Relaxed structures from a DFT study of F at the Σ11 (113)[1-10] symmetric tilt grain boundary in fcc Cu

They can include metastable forms and reference structures, such as a clean host or a free molecule. Learned potentials proposed many of the starting structures, and made any amorphous part.

A periodic cell (Cu176F), relaxed in r2SCAN with the first 24 atoms held:
177
Lattice="5.0567 -8.3857 0 5.0567 8.3857 0 0 0 24.0057" pbc="T T T"
Cu 5.689 -6.271 0
Cu 1.896 -2.078 0
Cu 4.424 -2.078 0
Cu 6.953 -2.078 0
Cu 3.16 2.115 0
Cu 5.689 2.115 0
Cu 8.217 2.115 0
Cu 4.424 6.308 0
Cu 3.16 -3.997 1.195
Cu 5.689 -3.997 1.195
Cu 1.896 0.196 1.195
Cu 4.425 0.196 1.195
Cu 6.953 0.196 1.195
Cu 9.481 0.196 1.195
Cu 3.16 4.389 1.195
Cu 5.689 4.389 1.195
Cu 3.16 -3.997 22.811
Cu 5.689 -3.997 22.811
Cu 1.896 0.196 22.811
Cu 4.425 0.196 22.811
Cu 6.953 0.196 22.811
Cu 9.481 0.196 22.811
Cu 3.16 4.389 22.811
Cu 5.689 4.389 22.811
Cu 4.427 -5.913 2.197
Cu 3.163 -1.72 2.197
Cu 5.691 -1.72 2.196
Cu 8.22 -1.72 2.195
Cu 1.898 2.473 2.198
Cu 4.427 2.473 2.197
Cu 6.955 2.472 2.197
Cu 5.691 6.665 2.197
Cu 4.431 -3.621 3.319
Cu 6.957 -3.621 3.319
Cu 0.638 0.574 3.32
Cu 3.165 0.573 3.32
Cu 5.693 0.573 3.317
Cu 8.223 0.572 3.318
Cu 4.427 4.765 3.318
Cu 6.957 4.766 3.318
Cu 5.698 -5.53 4.363
Cu 1.904 -1.336 4.36
Cu 4.433 -1.337 4.358
Cu 6.961 -1.338 4.357
Cu 3.167 2.856 4.363
Cu 5.695 2.856 4.36
Cu 8.226 2.856 4.359
Cu 4.433 7.048 4.358
Cu 3.173 -3.236 5.453
Cu 5.701 -3.237 5.458
Cu 1.907 0.96 5.461
Cu 4.436 0.956 5.457
Cu 6.964 0.958 5.452
Cu 9.492 0.957 5.457
Cu 3.169 5.15 5.458
Cu 5.697 5.15 5.453
Cu 4.44 -5.142 6.513
Cu 6.968 -5.139 6.521
Cu 0.648 -0.95 6.509
Cu 3.174 -0.951 6.508
Cu 5.706 -0.95 6.503
Cu 8.229 -0.95 6.504
Cu 4.439 3.244 6.512
Cu 6.968 3.245 6.505
Cu 5.7 -7.042 7.606
Cu 4.443 -2.852 7.606
Cu 1.914 -2.847 7.595
Cu 6.971 -2.846 7.616
Cu 3.187 1.343 7.605
Cu 5.711 1.348 7.604
Cu 8.231 1.349 7.604
Cu 4.441 5.535 7.604
Cu 3.176 -4.763 8.649
Cu 4.466 -0.569 8.626
Cu 6.973 -0.563 8.65
Cu 9.481 -0.567 8.626
Cu 5.715 3.622 8.648
Cu 5.701 -4.749 8.665
Cu 1.918 -0.565 8.661
Cu 3.19 3.637 8.663
Cu 1.921 1.753 9.711
Cu 4.444 -6.657 9.787
Cu 3.173 -2.497 9.763
Cu 5.709 -2.456 9.784
Cu 8.243 -2.454 9.783
Cu 4.451 1.728 9.786
Cu 6.975 1.721 9.774
Cu 5.722 5.888 9.762
Cu 0.526 -0.293 10.714
Cu 3.315 -0.292 10.716
Cu 4.418 -4.356 10.788
Cu 6.978 -4.355 10.788
Cu 5.744 -0.192 10.803
Cu 8.212 -0.19 10.803
Cu 4.478 4.027 10.787
Cu 6.977 3.97 10.796
Cu 5.606 -6.082 12.004
Cu 1.925 -2.207 12.004
Cu 4.465 -2.132 12.003
Cu 6.981 -2.113 12.003
F 1.913 0.685 12.005
Cu 5.738 2.068 12.003
Cu 8.223 2.069 12.003
Cu 3.296 2.296 12.002
Cu 4.439 6.253 12.003
Cu 4.421 -4.355 13.219
Cu 6.979 -4.355 13.218
Cu 5.743 -0.191 13.204
Cu 8.211 -0.19 13.203
Cu 4.482 4.026 13.218
Cu 6.981 3.97 13.211
Cu 0.526 -0.293 13.294
Cu 3.315 -0.294 13.292
Cu 4.444 -6.656 14.22
Cu 3.175 -2.498 14.245
Cu 5.712 -2.454 14.223
Cu 8.247 -2.455 14.222
Cu 4.451 1.727 14.22
Cu 6.976 1.721 14.231
Cu 5.726 5.888 14.245
Cu 1.919 1.753 14.296
Cu 5.701 -4.748 15.343
Cu 1.918 -0.565 15.346
Cu 3.191 3.637 15.343
Cu 3.176 -4.763 15.358
Cu 4.468 -0.568 15.382
Cu 6.974 -0.563 15.356
Cu 9.481 -0.568 15.381
Cu 5.716 3.622 15.359
Cu 5.699 -7.042 16.4
Cu 4.444 -2.851 16.401
Cu 1.914 -2.848 16.412
Cu 6.971 -2.845 16.389
Cu 3.187 1.343 16.4
Cu 5.711 1.348 16.402
Cu 8.231 1.349 16.401
Cu 4.441 5.534 16.402
Cu 4.441 -5.142 17.494
Cu 6.968 -5.138 17.486
Cu 0.648 -0.951 17.498
Cu 3.175 -0.95 17.499
Cu 5.707 -0.951 17.504
Cu 8.229 -0.951 17.503
Cu 4.439 3.243 17.495
Cu 6.968 3.244 17.503
Cu 5.702 -3.236 18.548
Cu 1.907 0.959 18.544
Cu 4.436 0.956 18.549
Cu 9.492 0.957 18.549
Cu 3.17 5.149 18.547
Cu 3.174 -3.237 18.553
Cu 6.964 0.957 18.553
Cu 5.698 5.149 18.552
Cu 5.698 -5.529 19.643
Cu 1.904 -1.336 19.646
Cu 4.433 -1.338 19.649
Cu 6.962 -1.339 19.649
Cu 3.167 2.857 19.643
Cu 5.696 2.855 19.647
Cu 8.227 2.855 19.648
Cu 4.432 7.048 19.649
Cu 4.431 -3.621 20.687
Cu 6.958 -3.621 20.688
Cu 0.637 0.574 20.686
Cu 3.164 0.573 20.686
Cu 5.693 0.571 20.688
Cu 8.222 0.572 20.688
Cu 4.428 4.765 20.688
Cu 6.957 4.765 20.688
Cu 4.427 -5.913 21.809
Cu 3.162 -1.72 21.809
Cu 5.691 -1.721 21.81
Cu 8.219 -1.721 21.81
Cu 1.898 2.472 21.807
Cu 4.426 2.472 21.809
Cu 6.955 2.472 21.809
Cu 5.691 6.666 21.809

A periodic cell (Cu175F), relaxed in r2SCAN with the first 24 atoms held:
176
Lattice="5.0567 -8.3857 0 5.0567 8.3857 0 0 0 24.0057" pbc="T T T"
Cu 5.689 -6.271 0
Cu 1.896 -2.078 0
Cu 4.424 -2.078 0
Cu 6.953 -2.078 0
Cu 3.16 2.115 0
Cu 5.689 2.115 0
Cu 8.217 2.115 0
Cu 4.424 6.308 0
Cu 3.16 -3.997 1.195
Cu 5.689 -3.997 1.195
Cu 1.896 0.196 1.195
Cu 4.425 0.196 1.195
Cu 6.953 0.196 1.195
Cu 9.481 0.196 1.195
Cu 3.16 4.389 1.195
Cu 5.689 4.389 1.195
Cu 3.16 -3.997 22.811
Cu 5.689 -3.997 22.811
Cu 1.896 0.196 22.811
Cu 4.425 0.196 22.811
Cu 6.953 0.196 22.811
Cu 9.481 0.196 22.811
Cu 3.16 4.389 22.811
Cu 5.689 4.389 22.811
Cu 4.427 -5.915 2.201
Cu 3.161 -1.721 2.203
Cu 5.69 -1.723 2.201
Cu 8.221 -1.722 2.201
Cu 1.899 2.471 2.201
Cu 4.428 2.471 2.202
Cu 6.955 2.472 2.203
Cu 5.692 6.665 2.203
Cu 4.428 -3.624 3.324
Cu 6.957 -3.626 3.323
Cu 0.637 0.57 3.327
Cu 3.164 0.57 3.327
Cu 5.694 0.568 3.325
Cu 8.221 0.568 3.325
Cu 4.429 4.761 3.325
Cu 6.957 4.761 3.327
Cu 5.698 -5.536 4.372
Cu 1.904 -1.342 4.374
Cu 4.431 -1.344 4.37
Cu 6.96 -1.346 4.365
Cu 5.696 2.849 4.374
Cu 8.227 2.849 4.373
Cu 3.168 2.85 4.372
Cu 4.434 7.041 4.371
Cu 3.173 -3.246 5.469
Cu 5.702 -3.248 5.467
Cu 4.438 0.945 5.465
Cu 6.964 0.946 5.472
Cu 9.49 0.946 5.465
Cu 1.907 0.953 5.476
Cu 3.169 5.138 5.467
Cu 5.699 5.14 5.47
Cu 4.444 -5.157 6.529
Cu 6.968 -5.16 6.54
Cu 0.646 -0.955 6.526
Cu 3.176 -0.957 6.526
Cu 5.706 -0.966 6.523
Cu 8.229 -0.965 6.522
Cu 4.436 3.229 6.529
Cu 6.967 3.228 6.528
Cu 5.709 -7.052 7.633
Cu 1.914 -2.874 7.617
Cu 4.442 -2.858 7.619
Cu 6.971 -2.868 7.628
Cu 3.174 1.333 7.634
Cu 5.703 1.33 7.625
Cu 8.235 1.332 7.624
Cu 4.442 5.529 7.619
Cu 1.917 -0.598 8.65
Cu 3.181 -4.767 8.674
Cu 5.707 -4.774 8.672
Cu 4.444 -0.577 8.664
Cu 6.973 -0.586 8.666
Cu 9.502 -0.572 8.664
Cu 3.179 3.61 8.672
Cu 5.705 3.617 8.675
Cu 4.418 -6.664 9.783
Cu 3.179 -2.483 9.787
Cu 5.708 -2.484 9.793
Cu 8.241 -2.483 9.792
Cu 4.472 1.718 9.784
Cu 6.974 1.717 9.793
Cu 5.715 5.904 9.789
F 1.927 1.487 10.491
Cu 4.448 -4.392 10.803
Cu 6.974 -4.373 10.794
Cu 0.605 -0.254 10.8
Cu 3.236 -0.26 10.801
Cu 5.722 -0.205 10.8
Cu 8.233 -0.202 10.8
Cu 4.445 3.989 10.803
Cu 6.976 3.997 10.81
Cu 1.925 -2.115 12.006
Cu 4.451 -2.12 12.008
Cu 6.981 -2.115 12.002
Cu 5.729 2.074 11.998
Cu 8.232 2.077 11.998
Cu 4.456 6.266 12.007
Cu 5.646 -6.266 12.078
Cu 3.257 2.118 12.081
Cu 4.442 -4.379 13.199
Cu 6.98 -4.387 13.194
Cu 0.663 -0.199 13.205
Cu 3.191 -0.2 13.206
Cu 5.719 -0.199 13.195
Cu 8.248 -0.198 13.194
Cu 4.463 4.006 13.2
Cu 6.981 4 13.201
Cu 4.444 -6.669 14.221
Cu 3.188 -2.474 14.214
Cu 5.716 -2.471 14.209
Cu 8.244 -2.47 14.209
Cu 1.923 1.716 14.219
Cu 4.459 1.717 14.221
Cu 6.98 1.721 14.209
Cu 5.715 5.913 14.215
Cu 3.183 -4.764 15.336
Cu 5.712 -4.761 15.332
Cu 1.921 -0.573 15.335
Cu 4.454 -0.571 15.337
Cu 6.978 -0.567 15.331
Cu 9.502 -0.57 15.336
Cu 3.183 3.624 15.332
Cu 5.712 3.622 15.335
Cu 5.709 -7.046 16.384
Cu 1.916 -2.854 16.383
Cu 4.444 -2.853 16.381
Cu 6.973 -2.851 16.376
Cu 3.179 1.34 16.385
Cu 5.709 1.341 16.382
Cu 8.237 1.341 16.381
Cu 4.444 5.533 16.381
Cu 4.441 -5.146 17.479
Cu 6.968 -5.144 17.477
Cu 0.648 -0.953 17.479
Cu 3.178 -0.952 17.479
Cu 5.708 -0.954 17.48
Cu 8.232 -0.954 17.48
Cu 4.439 3.241 17.479
Cu 6.969 3.24 17.481
Cu 3.174 -3.239 18.536
Cu 5.703 -3.238 18.535
Cu 1.908 0.955 18.538
Cu 4.438 0.954 18.537
Cu 6.965 0.954 18.534
Cu 9.492 0.954 18.537
Cu 3.172 5.147 18.535
Cu 5.701 5.146 18.536
Cu 5.697 -5.532 19.634
Cu 1.905 -1.34 19.633
Cu 4.435 -1.339 19.635
Cu 6.963 -1.339 19.638
Cu 3.169 2.854 19.634
Cu 5.697 2.854 19.635
Cu 8.226 2.853 19.635
Cu 4.433 7.047 19.635
Cu 4.431 -3.621 20.679
Cu 6.958 -3.622 20.68
Cu 0.637 0.572 20.681
Cu 3.166 0.571 20.681
Cu 5.695 0.572 20.68
Cu 8.221 0.571 20.68
Cu 4.43 4.764 20.68
Cu 6.959 4.764 20.68
Cu 4.426 -5.913 21.803
Cu 3.162 -1.721 21.803
Cu 5.69 -1.72 21.804
Cu 8.22 -1.721 21.804
Cu 1.898 2.473 21.803
Cu 4.426 2.473 21.804
Cu 6.955 2.473 21.803
Cu 5.691 6.666 21.803

A periodic cell (Cu175F), relaxed in r2SCAN with the first 24 atoms held:
176
Lattice="5.0567 -8.3857 0 5.0567 8.3857 0 0 0 24.0057" pbc="T T T"
Cu 5.689 -6.271 0
Cu 1.896 -2.078 0
Cu 4.424 -2.078 0
Cu 6.953 -2.078 0
Cu 3.16 2.115 0
Cu 5.689 2.115 0
Cu 8.217 2.115 0
Cu 4.424 6.308 0
Cu 3.16 -3.997 1.195
Cu 5.689 -3.997 1.195
Cu 1.896 0.196 1.195
Cu 4.425 0.196 1.195
Cu 6.953 0.196 1.195
Cu 9.481 0.196 1.195
Cu 3.16 4.389 1.195
Cu 5.689 4.389 1.195
Cu 3.16 -3.997 22.811
Cu 5.689 -3.997 22.811
Cu 1.896 0.196 22.811
Cu 4.425 0.196 22.811
Cu 6.953 0.196 22.811
Cu 9.481 0.196 22.811
Cu 3.16 4.389 22.811
Cu 5.689 4.389 22.811
Cu 4.426 -5.914 2.201
Cu 3.163 -1.722 2.204
Cu 5.69 -1.721 2.201
Cu 8.219 -1.721 2.202
Cu 1.9 2.473 2.203
Cu 4.426 2.473 2.203
Cu 6.956 2.472 2.201
Cu 5.692 6.665 2.201
Cu 4.431 -3.622 3.328
Cu 6.959 -3.622 3.326
Cu 0.639 0.569 3.326
Cu 3.166 0.569 3.327
Cu 5.692 0.569 3.325
Cu 8.222 0.57 3.322
Cu 4.431 4.764 3.325
Cu 6.958 4.764 3.328
Cu 5.691 -5.537 4.363
Cu 1.905 -1.342 4.374
Cu 4.435 -1.341 4.374
Cu 6.963 -1.343 4.37
Cu 5.704 2.848 4.364
Cu 3.169 2.854 4.375
Cu 8.226 2.852 4.375
Cu 4.433 7.044 4.368
Cu 3.173 -3.242 5.476
Cu 5.704 -3.242 5.475
Cu 6.968 0.943 5.468
Cu 9.489 0.945 5.467
Cu 1.904 0.956 5.471
Cu 4.439 0.954 5.471
Cu 3.174 5.141 5.48
Cu 5.699 5.145 5.475
Cu 4.439 -5.154 6.53
Cu 6.952 -5.143 6.509
Cu 0.647 -0.955 6.527
Cu 3.177 -0.961 6.532
Cu 5.704 -0.957 6.527
Cu 8.232 -0.967 6.532
Cu 4.455 3.241 6.508
Cu 6.968 3.23 6.529
Cu 5.699 -7.052 7.628
Cu 1.911 -2.857 7.632
Cu 4.445 -2.856 7.632
Cu 6.973 -2.862 7.634
Cu 3.176 1.305 7.595
Cu 5.714 1.327 7.625
Cu 8.235 1.324 7.626
Cu 4.44 5.522 7.633
Cu 3.181 -4.771 8.674
Cu 5.685 -4.764 8.672
Cu 1.915 -0.571 8.68
Cu 4.445 -0.572 8.679
Cu 6.974 -0.588 8.677
Cu 9.499 -0.586 8.677
Cu 5.735 3.62 8.67
F 3.203 3.193 8.774
Cu 4.443 -6.674 9.797
Cu 3.184 -2.475 9.803
Cu 5.719 -2.485 9.796
Cu 8.241 -2.467 9.806
Cu 1.878 1.687 9.836
Cu 4.491 1.68 9.839
Cu 6.98 1.71 9.796
Cu 5.706 5.898 9.797
Cu 4.449 -4.397 10.808
Cu 6.969 -4.382 10.818
Cu 0.648 -0.215 10.816
Cu 3.18 -0.204 10.815
Cu 5.713 -0.216 10.816
Cu 8.236 -0.194 10.814
Cu 4.456 4.002 10.82
Cu 6.976 3.986 10.806
Cu 5.72 -6.312 12.011
Cu 1.928 -2.125 12.007
Cu 4.453 -2.124 12.007
Cu 6.982 -2.125 12
Cu 3.189 2.074 12.009
Cu 5.718 2.071 12.011
Cu 8.247 2.074 12.006
Cu 4.453 6.26 12.001
Cu 4.451 -4.397 13.202
Cu 6.986 -4.4 13.198
Cu 0.663 -0.21 13.204
Cu 3.194 -0.205 13.205
Cu 5.726 -0.211 13.203
Cu 8.251 -0.206 13.2
Cu 4.451 3.985 13.198
Cu 6.984 3.989 13.2
Cu 4.455 -6.674 14.206
Cu 3.187 -2.482 14.212
Cu 5.718 -2.485 14.208
Cu 8.244 -2.478 14.209
Cu 1.925 1.708 14.213
Cu 4.456 1.708 14.212
Cu 6.982 1.713 14.206
Cu 5.715 5.902 14.208
Cu 3.185 -4.772 15.335
Cu 5.714 -4.773 15.329
Cu 1.921 -0.58 15.334
Cu 4.451 -0.58 15.335
Cu 6.98 -0.578 15.335
Cu 9.507 -0.578 15.334
Cu 3.184 3.613 15.329
Cu 5.712 3.614 15.328
Cu 5.709 -7.053 16.38
Cu 1.915 -2.861 16.379
Cu 4.445 -2.861 16.379
Cu 6.973 -2.861 16.378
Cu 3.182 1.331 16.38
Cu 5.711 1.333 16.38
Cu 8.238 1.333 16.375
Cu 4.444 5.525 16.378
Cu 4.443 -5.153 17.477
Cu 6.971 -5.152 17.477
Cu 0.65 -0.961 17.479
Cu 3.178 -0.96 17.479
Cu 5.707 -0.96 17.478
Cu 8.235 -0.96 17.48
Cu 4.441 3.234 17.476
Cu 6.969 3.233 17.476
Cu 3.174 -3.245 18.535
Cu 5.702 -3.245 18.534
Cu 1.909 0.949 18.535
Cu 4.439 0.949 18.535
Cu 6.968 0.949 18.533
Cu 9.493 0.949 18.533
Cu 3.173 5.141 18.535
Cu 5.701 5.141 18.534
Cu 5.698 -5.536 19.633
Cu 1.907 -1.344 19.634
Cu 4.435 -1.343 19.634
Cu 6.963 -1.343 19.634
Cu 3.17 2.85 19.634
Cu 5.699 2.85 19.633
Cu 8.227 2.85 19.632
Cu 4.435 7.042 19.635
Cu 4.43 -3.624 20.68
Cu 6.958 -3.624 20.68
Cu 0.637 0.568 20.679
Cu 3.166 0.567 20.68
Cu 5.696 0.569 20.679
Cu 8.223 0.568 20.679
Cu 4.43 4.761 20.68
Cu 6.958 4.761 20.68
Cu 4.427 -5.914 21.803
Cu 3.163 -1.723 21.804
Cu 5.691 -1.722 21.803
Cu 8.22 -1.722 21.804
Cu 1.899 2.471 21.803
Cu 4.427 2.47 21.804
Cu 6.956 2.471 21.803
Cu 5.692 6.664 21.804

A periodic cell (Cu176F), relaxed in r2SCAN with the first 24 atoms held:
177
Lattice="5.0567 -8.3857 0 5.0567 8.3857 0 0 0 24.0057" pbc="T T T"
Cu 5.689 -6.271 0
Cu 1.896 -2.078 0
Cu 4.424 -2.078 0
Cu 6.953 -2.078 0
Cu 3.16 2.115 0
Cu 5.689 2.115 0
Cu 8.217 2.115 0
Cu 4.424 6.308 0
Cu 3.16 -3.997 1.195
Cu 5.689 -3.997 1.195
Cu 1.896 0.196 1.195
Cu 4.425 0.196 1.195
Cu 6.953 0.196 1.195
Cu 9.481 0.196 1.195
Cu 3.16 4.389 1.195
Cu 5.689 4.389 1.195
Cu 3.16 -3.997 22.811
Cu 5.689 -3.997 22.811
Cu 1.896 0.196 22.811
Cu 4.425 0.196 22.811
Cu 6.953 0.196 22.811
Cu 9.481 0.196 22.811
Cu 3.16 4.389 22.811
Cu 5.689 4.389 22.811
Cu 4.429 -5.914 2.197
Cu 3.163 -1.72 2.196
Cu 5.691 -1.721 2.197
Cu 8.219 -1.72 2.196
Cu 1.898 2.472 2.197
Cu 4.427 2.472 2.193
Cu 6.956 2.472 2.194
Cu 5.691 6.665 2.198
Cu 4.432 -3.62 3.319
Cu 6.956 -3.62 3.32
Cu 0.637 0.572 3.321
Cu 3.166 0.573 3.319
Cu 5.694 0.571 3.314
Cu 8.222 0.573 3.319
Cu 4.427 4.765 3.317
Cu 6.961 4.765 3.316
Cu 5.697 -5.528 4.363
Cu 1.906 -1.337 4.359
Cu 4.434 -1.337 4.362
Cu 6.959 -1.337 4.361
Cu 3.167 2.855 4.357
Cu 5.698 2.852 4.35
Cu 8.229 2.855 4.356
Cu 4.429 7.049 4.36
Cu 5.701 5.15 5.443
Cu 3.178 -3.236 5.456
Cu 5.7 -3.233 5.465
Cu 1.909 0.96 5.459
Cu 4.439 0.953 5.453
Cu 6.96 0.953 5.453
Cu 9.492 0.96 5.459
Cu 3.167 5.15 5.457
Cu 4.443 -5.138 6.514
Cu 6.966 -5.138 6.514
Cu 5.703 -0.951 6.522
Cu 0.647 -0.945 6.5
Cu 3.18 -0.95 6.511
Cu 8.227 -0.948 6.511
Cu 4.442 3.239 6.491
Cu 6.966 3.239 6.492
Cu 5.706 -7.031 7.609
Cu 1.912 -2.85 7.585
Cu 4.446 -2.848 7.624
Cu 6.972 -2.847 7.624
Cu 3.182 1.344 7.602
Cu 5.706 1.342 7.609
Cu 8.231 1.344 7.602
Cu 4.446 5.536 7.584
Cu 3.153 -4.767 8.621
Cu 1.914 -0.564 8.633
Cu 9.505 -0.563 8.632
Cu 3.212 3.619 8.62
Cu 5.71 3.611 8.63
Cu 5.713 -4.757 8.682
Cu 4.443 -0.557 8.664
Cu 6.975 -0.557 8.663
Cu 5.713 5.869 9.74
Cu 4.449 -6.672 9.777
Cu 5.714 -2.457 9.795
Cu 3.146 -2.417 9.762
Cu 8.281 -2.418 9.764
Cu 1.917 1.711 9.777
Cu 4.446 1.718 9.784
Cu 6.976 1.719 9.783
Cu 4.239 -4.315 10.691
Cu 7.19 -4.319 10.692
Cu 0.656 -0.342 10.758
Cu 3.158 -0.177 10.803
Cu 5.711 -0.191 10.802
Cu 8.265 -0.176 10.801
Cu 4.505 3.975 10.798
Cu 6.926 3.976 10.797
Cu 5.712 -6.76 12.004
F 5.715 -4.74 12.004
Cu 1.934 -2.177 12.003
Cu 4.432 -2.036 12.004
Cu 7.003 -2.039 12.002
Cu 3.22 2.059 12.004
Cu 5.716 2.05 12.003
Cu 8.211 2.06 12.002
Cu 4.447 6.208 12.004
Cu 0.666 -0.342 13.249
Cu 3.168 -0.176 13.205
Cu 5.72 -0.192 13.205
Cu 8.274 -0.176 13.203
Cu 4.502 3.975 13.21
Cu 6.923 3.976 13.209
Cu 4.236 -4.316 13.312
Cu 7.19 -4.319 13.317
Cu 4.454 -6.674 14.23
Cu 5.712 -2.458 14.211
Cu 3.146 -2.416 14.244
Cu 8.281 -2.418 14.242
Cu 1.922 1.711 14.23
Cu 4.452 1.718 14.223
Cu 6.982 1.719 14.222
Cu 5.713 5.869 14.267
Cu 5.711 -4.757 15.324
Cu 4.448 -0.557 15.343
Cu 6.98 -0.557 15.342
Cu 3.154 -4.766 15.386
Cu 1.918 -0.563 15.375
Cu 9.509 -0.564 15.374
Cu 3.213 3.619 15.387
Cu 5.711 3.612 15.377
Cu 5.71 -7.031 16.397
Cu 1.913 -2.849 16.421
Cu 4.445 -2.847 16.382
Cu 6.971 -2.848 16.381
Cu 3.186 1.344 16.405
Cu 5.71 1.342 16.397
Cu 8.233 1.344 16.404
Cu 4.446 5.536 16.422
Cu 4.444 -5.138 17.493
Cu 6.966 -5.138 17.494
Cu 5.707 -0.952 17.485
Cu 0.649 -0.945 17.508
Cu 3.183 -0.949 17.497
Cu 8.229 -0.95 17.495
Cu 4.443 3.239 17.515
Cu 6.968 3.239 17.515
Cu 3.178 -3.235 18.549
Cu 5.701 -3.231 18.541
Cu 1.91 0.96 18.547
Cu 9.493 0.96 18.547
Cu 3.167 5.15 18.548
Cu 4.441 0.953 18.553
Cu 6.963 0.953 18.552
Cu 5.701 5.15 18.562
Cu 5.698 -5.528 19.643
Cu 1.909 -1.337 19.647
Cu 4.437 -1.337 19.645
Cu 6.961 -1.338 19.645
Cu 3.167 2.854 19.649
Cu 4.431 7.048 19.646
Cu 5.699 2.852 19.655
Cu 8.229 2.855 19.65
Cu 4.432 -3.619 20.686
Cu 6.956 -3.62 20.686
Cu 0.637 0.571 20.685
Cu 3.166 0.572 20.687
Cu 5.695 0.571 20.692
Cu 8.222 0.573 20.688
Cu 4.427 4.764 20.689
Cu 6.961 4.764 20.689
Cu 4.428 -5.913 21.809
Cu 3.164 -1.72 21.809
Cu 5.692 -1.72 21.809
Cu 8.22 -1.72 21.809
Cu 1.898 2.473 21.809
Cu 4.426 2.472 21.811
Cu 6.956 2.472 21.812
Cu 5.692 6.665 21.808
